Relaxed structures: P63/mmc Cr2AlC(0001) on Fm-3m CoSi2(111)

7 cells of Cr2AlC(0001) on 4 of CoSi2(111), with [1-540] along [10-1]; the film is strained by +0.5% and +0.5% in the plane and −0.5% along its normal. The learned potential PET-MAD placed the film on the substrate, for up to three pairs of terminations. DFT then relaxed up to 6 Å on each side of the interface, with the rest of the substrate held and the rest of the film rigid, and the same atoms of each slab alone.

The interface (14 Al, 14 C, 16 Co, 28 Cr and 32 Si atoms), relaxed in r2SCAN+rVV10:
104
Lattice="7.5065 0 0 -3.7533 6.5009 0 0 0 36" pbc="T T F"
Si -0.005 2.168 6.515
Si 3.748 2.168 6.515
Si -1.882 5.418 6.515
Si 1.871 5.418 6.515
Co 1.873 3.248 7.132
Co 5.626 3.248 7.132
Co -0.004 6.499 7.132
Co 3.749 6.499 7.132
Si 1.873 1.083 7.909
Si 5.626 1.083 7.909
Si -0.004 4.333 7.909
Si 3.749 4.333 7.909
Si 3.75 0.002 9.433
Si 7.504 0.002 9.433
Si 1.874 3.252 9.433
Si 5.627 3.252 9.433
Co 1.87 1.084 10.206
Co 5.623 1.084 10.206
Co -0.007 4.334 10.206
Co 3.747 4.334 10.206
Si -0.003 2.168 10.972
Si 3.75 2.168 10.972
Si -1.88 5.418 10.972
Si 1.873 5.418 10.972
Si 1.875 1.087 12.487
Si 5.625 1.069 12.508
Si 0.018 4.344 12.506
Si 3.743 4.347 12.506
Co 0.022 2.154 13.252
Co 3.716 2.161 13.272
Co 1.877 5.42 13.316
Co -1.868 5.456 13.261
Si -1.876 3.256 13.876
Si 3.76 0.004 14.096
Si 7.499 0.007 14.076
Si 1.861 3.266 14.091
Si 0.003 2.167 15.505
Si 3.688 2.162 15.531
Si -1.883 5.479 15.515
Si 1.878 5.43 15.588
Co 5.585 3.274 16.074
Co 0.001 0.005 16.476
Co 3.781 0.017 16.515
Co 1.804 3.274 16.517
Si 5.685 1.272 16.939
Si -0.227 4.305 16.947
Si 1.884 1.103 17.015
Si 3.832 4.222 16.98
Cr -1.897 3.38 18.825
Cr 0.265 1.457 18.877
Cr 2.858 2.508 18.91
Cr -1.29 6.213 18.923
Cr 5.039 0.575 19.003
Cr 0.823 4.324 18.971
Cr 3.463 5.292 18.984
C 4.522 2.162 19.905
C -0.281 3.071 19.899
C -2.418 4.944 19.903
C 6.661 0.324 20.018
C 1.854 1.227 19.999
C 2.422 4.022 20.021
C 0.239 5.836 20.04
Cr 3.462 0.931 21.04
Cr 6.138 1.887 21.013
Cr 1.307 2.775 21.029
Cr 4.042 3.696 21.016
Cr -0.852 4.595 21.019
Cr -2.964 6.486 21.03
Cr 1.86 5.562 21.088
Al 5.074 0.626 23.119
Al 0.247 1.534 23.11
Al 2.926 2.475 23.113
Al -1.896 3.394 23.121
Al 0.771 4.314 23.119
Al 3.482 5.247 23.12
Al -1.356 6.18 23.113
Cr 3.464 0.92 25.189
Cr 6.145 1.849 25.189
Cr 1.32 2.777 25.189
Cr 4 3.706 25.189
Cr -0.825 4.635 25.189
Cr 1.856 5.564 25.189
Cr -2.97 6.492 25.189
C 6.68 0.302 26.266
C 1.855 1.231 26.266
C 4.536 2.159 26.266
C -0.29 3.088 26.266
C 2.391 4.017 26.266
C -2.435 4.945 26.266
C 0.246 5.874 26.266
Cr 5.072 0.611 27.318
Cr 0.246 1.54 27.318
Cr 2.927 2.468 27.318
Cr -1.898 3.397 27.318
Cr 0.783 4.325 27.318
Cr 3.463 5.254 27.318
Cr -1.362 6.183 27.318
Al 3.467 0.921 29.489
Al 6.147 1.85 29.489
Al 1.322 2.779 29.489
Al 4.003 3.707 29.489
Al -0.823 4.636 29.489
Al 1.858 5.565 29.489
Al -2.968 6.493 29.489

The strained slab of P63/mmc Cr2AlC(0001) alone (14 Al, 14 C and 28 Cr atoms), relaxed in r2SCAN+rVV10:
56
Lattice="7.5065 0 0 -3.7533 6.5009 0 0 0 24" pbc="T T F"
Cr 5.068 0.626 6.748
Cr 0.243 1.555 6.748
Cr 2.924 2.483 6.748
Cr -1.902 3.412 6.748
Cr 0.779 4.341 6.748
Cr 3.46 5.269 6.748
Cr -1.366 6.198 6.748
C 6.677 0.316 7.749
C 1.851 1.245 7.749
C 4.532 2.173 7.749
C -0.294 3.102 7.748
C 2.387 4.031 7.749
C -2.439 4.96 7.749
C 0.242 5.888 7.749
Cr 0.778 0.006 8.833
Cr 3.459 0.935 8.833
Cr 6.14 1.863 8.833
Cr 1.314 2.792 8.833
Cr 3.995 3.721 8.833
Cr -0.831 4.649 8.833
Cr 1.85 5.578 8.833
Al 5.068 0.625 10.914
Al 0.243 1.553 10.914
Al 2.924 2.482 10.914
Al -1.902 3.411 10.914
Al 0.779 4.339 10.914
Al 3.46 5.268 10.914
Al -1.366 6.197 10.914
Cr 0.778 0.005 12.991
Cr 3.459 0.934 12.991
Cr 6.139 1.863 12.991
Cr 1.314 2.792 12.991
Cr 3.995 3.72 12.991
Cr -0.831 4.649 12.991
Cr 1.85 5.578 12.991
C 6.675 0.316 14.068
C 1.849 1.245 14.068
C 4.53 2.174 14.068
C -0.296 3.102 14.068
C 2.385 4.031 14.068
C -2.441 4.96 14.068
C 0.24 5.888 14.068
Cr 5.066 0.625 15.12
Cr 0.241 1.554 15.12
Cr 2.922 2.482 15.12
Cr -1.904 3.411 15.12
Cr 0.777 4.34 15.12
Cr 3.458 5.268 15.12
Cr -1.368 6.197 15.12
Al 0.78 0.007 17.291
Al 3.461 0.935 17.291
Al 6.142 1.864 17.291
Al 1.316 2.793 17.291
Al 3.997 3.721 17.291
Al -0.829 4.65 17.291
Al 1.852 5.579 17.291

The interface (14 Al, 14 C, 16 Co, 28 Cr and 32 Si atoms), relaxed in r2SCAN+rVV10:
104
Lattice="7.5065 0 0 -3.7533 6.5009 0 0 0 36" pbc="T T F"
Si -0.005 2.168 6.578
Si 3.748 2.168 6.578
Si -1.882 5.418 6.578
Si 1.871 5.418 6.578
Co 1.873 3.248 7.195
Co 5.626 3.248 7.195
Co -0.004 6.499 7.195
Co 3.749 6.499 7.195
Si 1.873 1.083 7.972
Si 5.626 1.083 7.972
Si -0.004 4.333 7.972
Si 3.749 4.333 7.972
Si 3.75 0.002 9.495
Si 7.504 0.002 9.495
Si 1.874 3.252 9.495
Si 5.627 3.252 9.495
Co 1.87 1.084 10.268
Co 5.623 1.084 10.268
Co -0.007 4.334 10.268
Co 3.747 4.334 10.268
Si -0.003 2.168 11.035
Si 3.75 2.168 11.035
Si -1.88 5.418 11.035
Si 1.873 5.418 11.035
Si 1.873 1.082 12.551
Si 5.622 1.071 12.561
Si 0.008 4.335 12.561
Si 3.742 4.341 12.563
Co 0.011 2.152 13.327
Co 3.728 2.16 13.329
Co -1.878 5.436 13.327
Co 1.87 5.416 13.39
Si 5.623 3.25 13.994
Si 3.747 0.005 14.112
Si 1.863 3.251 14.114
Si 3.748 6.497 14.112
Si 0.005 2.157 15.565
Si 3.723 2.155 15.567
Si -1.888 5.437 15.566
Si 1.864 5.417 15.658
Co 5.617 3.249 16.253
Co 3.74 0.04 16.536
Co 1.83 3.228 16.54
Co -3.728 6.481 16.532
Si 5.672 1.157 16.924
Si -0.104 4.34 16.924
Si 3.781 4.252 16.919
Si 1.865 1.081 16.988
Al 5.618 3.24 18.828
Al 0.126 1.285 18.946
Al 2.914 2.464 18.948
Al -1.212 5.965 18.946
Al 4.982 0.465 19.114
Al 0.826 4.077 19.117
Al 3.527 5.171 19.119
Cr 1.861 1.07 21.009
Cr 4.52 2.021 21.012
Cr -0.29 2.897 21.013
Cr -2.397 4.793 21.013
Cr 6.683 0.141 21.058
Cr 2.4 3.86 21.059
Cr 0.256 5.71 21.059
C 3.463 0.772 22.085
C 6.137 1.69 22.088
C 1.319 2.607 22.086
C 4.014 3.558 22.089
C -0.813 4.463 22.089
C 1.862 5.404 22.117
C -2.951 6.333 22.085
Cr 0.252 1.377 23.15
Cr 5.614 3.238 23.146
Cr -1.354 6.026 23.15
Cr 5.069 0.46 23.161
Cr 2.93 2.311 23.15
Cr 0.786 4.156 23.161
Cr 3.48 5.098 23.161
Al 6.687 0.141 25.229
Al 1.862 1.069 25.229
Al 4.543 1.998 25.229
Al -0.283 2.927 25.229
Al 2.398 3.855 25.229
Al -2.428 4.784 25.229
Al 0.253 5.713 25.229
Cr 5.077 0.453 27.326
Cr 0.251 1.382 27.326
Cr 2.932 2.311 27.326
Cr 5.613 3.239 27.326
Cr 0.787 4.168 27.326
Cr 3.468 5.097 27.326
Cr -1.357 6.025 27.326
C 3.467 0.76 28.415
C 6.148 1.689 28.415
C 1.323 2.618 28.415
C 4.004 3.546 28.415
C -0.822 4.475 28.415
C 1.859 5.404 28.415
C -2.967 6.332 28.415
Cr 6.686 0.14 29.417
Cr 1.86 1.069 29.417
Cr 4.541 1.998 29.417
Cr -0.284 2.926 29.417
Cr 2.397 3.855 29.417
Cr -2.429 4.784 29.417
Cr 0.252 5.713 29.417

The strained slab of P63/mmc Cr2AlC(0001) alone (14 Al, 14 C and 28 Cr atoms), relaxed in r2SCAN+rVV10:
56
Lattice="7.5065 0 0 -3.7533 6.5009 0 0 0 24" pbc="T T F"
Al 5.079 0.441 6.84
Al 0.253 1.37 6.84
Al 2.934 2.299 6.84
Al 5.615 3.228 6.84
Al 0.789 4.156 6.84
Al 3.47 5.085 6.84
Al -1.355 6.014 6.84
Cr 6.688 0.133 8.906
Cr 1.862 1.062 8.906
Cr 4.543 1.99 8.906
Cr -0.282 2.919 8.906
Cr 2.399 3.848 8.906
Cr -2.427 4.776 8.906
Cr 0.254 5.705 8.906
C 3.47 0.752 9.972
C 6.151 1.681 9.972
C 1.325 2.61 9.972
C 4.006 3.538 9.972
C -0.819 4.467 9.972
C 1.862 5.396 9.972
C -2.964 6.324 9.972
Cr 5.078 0.443 11.032
Cr 0.252 1.372 11.032
Cr 2.933 2.301 11.032
Cr 5.614 3.229 11.032
Cr 0.788 4.158 11.032
Cr 3.469 5.087 11.032
Cr -1.356 6.016 11.032
Al 6.688 0.132 13.106
Al 1.862 1.061 13.106
Al 4.543 1.989 13.106
Al -0.283 2.918 13.106
Al 2.398 3.847 13.106
Al -2.427 4.775 13.106
Al 0.254 5.704 13.106
Cr 5.077 0.445 15.203
Cr 0.252 1.373 15.203
Cr 2.933 2.302 15.203
Cr 5.613 3.231 15.203
Cr 0.788 4.159 15.203
Cr 3.469 5.088 15.203
Cr -1.357 6.017 15.203
C 3.468 0.752 16.292
C 6.149 1.68 16.292
C 1.323 2.609 16.292
C 4.004 3.538 16.292
C -0.822 4.466 16.292
C 1.859 5.395 16.292
C -2.966 6.324 16.292
Cr 6.686 0.132 17.294
Cr 1.861 1.06 17.294
Cr 4.542 1.989 17.294
Cr -0.284 2.918 17.294
Cr 2.397 3.846 17.294
Cr -2.429 4.775 17.294
Cr 0.252 5.704 17.294
